Relaxed structures from a DFT study of Se on Nb's site in Nb (Im-3m)

They can include metastable forms and reference structures, such as a clean host or a free molecule. Learned potentials proposed many of the starting structures, and made any amorphous part.

A periodic cell (Nb215Se), relaxed in r2SCAN:
216
Lattice="-9.9131 9.9131 9.9131 9.9131 -9.9131 9.9131 9.9131 9.9131 -9.9131" pbc="T T T"
Nb 8.26 8.26 -8.26
Nb 6.596 6.596 -6.596
Nb 9.913 6.615 -6.615
Nb 6.615 9.913 -6.615
Nb 4.957 4.957 -4.957
Nb 8.261 4.958 -4.958
Nb 11.565 4.958 -4.958
Nb 4.958 8.261 -4.958
Nb 8.263 8.263 -4.971
Nb 4.958 11.565 -4.958
Nb 3.317 3.317 -3.317
Nb 6.61 3.301 -3.301
Nb 9.913 3.303 -3.303
Nb 13.217 3.301 -3.301
Nb 3.301 6.61 -3.301
Nb 6.612 6.612 -3.304
Nb 9.913 6.611 -3.309
Nb 3.303 9.913 -3.303
Nb 6.611 9.913 -3.309
Nb 3.301 13.217 -3.301
Nb 1.654 1.654 -1.654
Nb 4.942 1.65 -1.65
Nb 8.259 1.653 -1.653
Nb 11.567 1.653 -1.653
Nb 14.884 1.65 -1.65
Nb 1.65 4.942 -1.65
Nb 4.955 4.955 -1.652
Nb 8.261 4.957 -1.652
Nb 11.566 4.957 -1.652
Nb 1.653 8.259 -1.653
Nb 4.957 8.261 -1.652
Nb 8.261 8.261 -1.654
Nb 1.653 11.567 -1.653
Nb 4.957 11.566 -1.652
Nb 1.65 14.884 -1.65
Se 0 0 0
Nb 3.309 0 0
Nb 6.611 0 0
Nb 9.913 0 0
Nb 13.215 0 0
Nb 16.517 0 0
Nb 0 3.309 0
Nb 3.298 3.298 0
Nb 6.604 3.302 0
Nb 9.913 3.305 0
Nb 13.222 3.302 0
Nb 0 6.611 0
Nb 3.302 6.604 0
Nb 6.61 6.61 0
Nb 9.913 6.608 0
Nb 0 9.913 0
Nb 3.305 9.913 0
Nb 6.608 9.913 0
Nb 0 13.215 0
Nb 3.302 13.222 0
Nb 0 16.517 0
Nb 1.654 -1.654 1.654
Nb 4.942 -1.65 1.65
Nb 8.259 -1.653 1.653
Nb 11.567 -1.653 1.653
Nb 14.884 -1.65 1.65
Nb -1.654 1.654 1.654
Nb 1.654 1.654 1.654
Nb 4.942 1.65 1.65
Nb 8.259 1.653 1.653
Nb 11.567 1.653 1.653
Nb 14.884 1.65 1.65
Nb -1.65 4.942 1.65
Nb 1.65 4.942 1.65
Nb 4.955 4.955 1.652
Nb 8.261 4.957 1.652
Nb 11.566 4.957 1.652
Nb -1.653 8.259 1.653
Nb 1.653 8.259 1.653
Nb 4.957 8.261 1.652
Nb 8.261 8.261 1.654
Nb -1.653 11.567 1.653
Nb 1.653 11.567 1.653
Nb 4.957 11.566 1.652
Nb -1.65 14.884 1.65
Nb 1.65 14.884 1.65
Nb 3.317 -3.317 3.317
Nb 6.61 -3.301 3.301
Nb 9.913 -3.303 3.303
Nb 13.217 -3.301 3.301
Nb 0 0 3.309
Nb 3.298 0 3.298
Nb 6.604 0 3.302
Nb 9.913 0 3.305
Nb 13.222 0 3.302
Nb -3.317 3.317 3.317
Nb 0 3.298 3.298
Nb 3.317 3.317 3.317
Nb 6.61 3.301 3.301
Nb 9.913 3.303 3.303
Nb 13.217 3.301 3.301
Nb -3.301 6.61 3.301
Nb 0 6.604 3.302
Nb 3.301 6.61 3.301
Nb 6.612 6.612 3.304
Nb 9.913 6.611 3.309
Nb -3.303 9.913 3.303
Nb 0 9.913 3.305
Nb 3.303 9.913 3.303
Nb 6.611 9.913 3.309
Nb -3.301 13.217 3.301
Nb 0 13.222 3.302
Nb 3.301 13.217 3.301
Nb 1.65 -1.65 4.942
Nb -1.65 1.65 4.942
Nb 1.65 1.65 4.942
Nb 4.957 -4.957 4.957
Nb 8.261 -4.958 4.958
Nb 11.565 -4.958 4.958
Nb 4.955 -1.652 4.955
Nb 8.261 -1.652 4.957
Nb 11.566 -1.652 4.957
Nb 4.955 1.652 4.955
Nb 8.261 1.652 4.957
Nb 11.566 1.652 4.957
Nb -4.957 4.957 4.957
Nb -1.652 4.955 4.955
Nb 1.652 4.955 4.955
Nb 4.957 4.957 4.957
Nb 8.261 4.958 4.958
Nb 11.565 4.958 4.958
Nb -4.958 8.261 4.958
Nb -1.652 8.261 4.957
Nb 1.652 8.261 4.957
Nb 4.958 8.261 4.958
Nb 8.263 8.263 4.971
Nb -4.958 11.565 4.958
Nb -1.652 11.566 4.957
Nb 1.652 11.566 4.957
Nb 4.958 11.565 4.958
Nb 6.596 -6.596 6.596
Nb 9.913 -6.615 6.615
Nb 3.301 -3.301 6.61
Nb 6.612 -3.304 6.612
Nb 9.913 -3.309 6.611
Nb 0 0 6.611
Nb 3.302 0 6.604
Nb 6.61 0 6.61
Nb 9.913 0 6.608
Nb -3.301 3.301 6.61
Nb 0 3.302 6.604
Nb 3.301 3.301 6.61
Nb 6.612 3.304 6.612
Nb 9.913 3.309 6.611
Nb -6.596 6.596 6.596
Nb -3.304 6.612 6.612
Nb 0 6.61 6.61
Nb 3.304 6.612 6.612
Nb 6.596 6.596 6.596
Nb 9.913 6.615 6.615
Nb -6.615 9.913 6.615
Nb -3.309 9.913 6.611
Nb 0 9.913 6.608
Nb 3.309 9.913 6.611
Nb 6.615 9.913 6.615
Nb 8.26 -8.26 8.26
Nb 4.958 -4.958 8.261
Nb 8.263 -4.971 8.263
Nb 1.653 -1.653 8.259
Nb 4.957 -1.652 8.261
Nb 8.261 -1.654 8.261
Nb -1.653 1.653 8.259
Nb 1.653 1.653 8.259
Nb 4.957 1.652 8.261
Nb 8.261 1.654 8.261
Nb -4.958 4.958 8.261
Nb -1.652 4.957 8.261
Nb 1.652 4.957 8.261
Nb 4.958 4.958 8.261
Nb 8.263 4.971 8.263
Nb -8.26 8.26 8.26
Nb -4.971 8.263 8.263
Nb -1.654 8.261 8.261
Nb 1.654 8.261 8.261
Nb 4.971 8.263 8.263
Nb 8.26 8.26 8.26
Nb 6.615 -6.615 9.913
Nb 3.303 -3.303 9.913
Nb 6.611 -3.309 9.913
Nb 0 0 9.913
Nb 3.305 0 9.913
Nb 6.608 0 9.913
Nb -3.303 3.303 9.913
Nb 0 3.305 9.913
Nb 3.303 3.303 9.913
Nb 6.611 3.309 9.913
Nb -6.615 6.615 9.913
Nb -3.309 6.611 9.913
Nb 0 6.608 9.913
Nb 3.309 6.611 9.913
Nb 6.615 6.615 9.913
Nb 4.958 -4.958 11.565
Nb 1.653 -1.653 11.567
Nb 4.957 -1.652 11.566
Nb -1.653 1.653 11.567
Nb 1.653 1.653 11.567
Nb 4.957 1.652 11.566
Nb -4.958 4.958 11.565
Nb -1.652 4.957 11.566
Nb 1.652 4.957 11.566
Nb 4.958 4.958 11.565
Nb 3.301 -3.301 13.217
Nb 0 0 13.215
Nb 3.302 0 13.222
Nb -3.301 3.301 13.217
Nb 0 3.302 13.222
Nb 3.301 3.301 13.217
Nb 1.65 -1.65 14.884
Nb -1.65 1.65 14.884
Nb 1.65 1.65 14.884
Nb 0 0 16.517
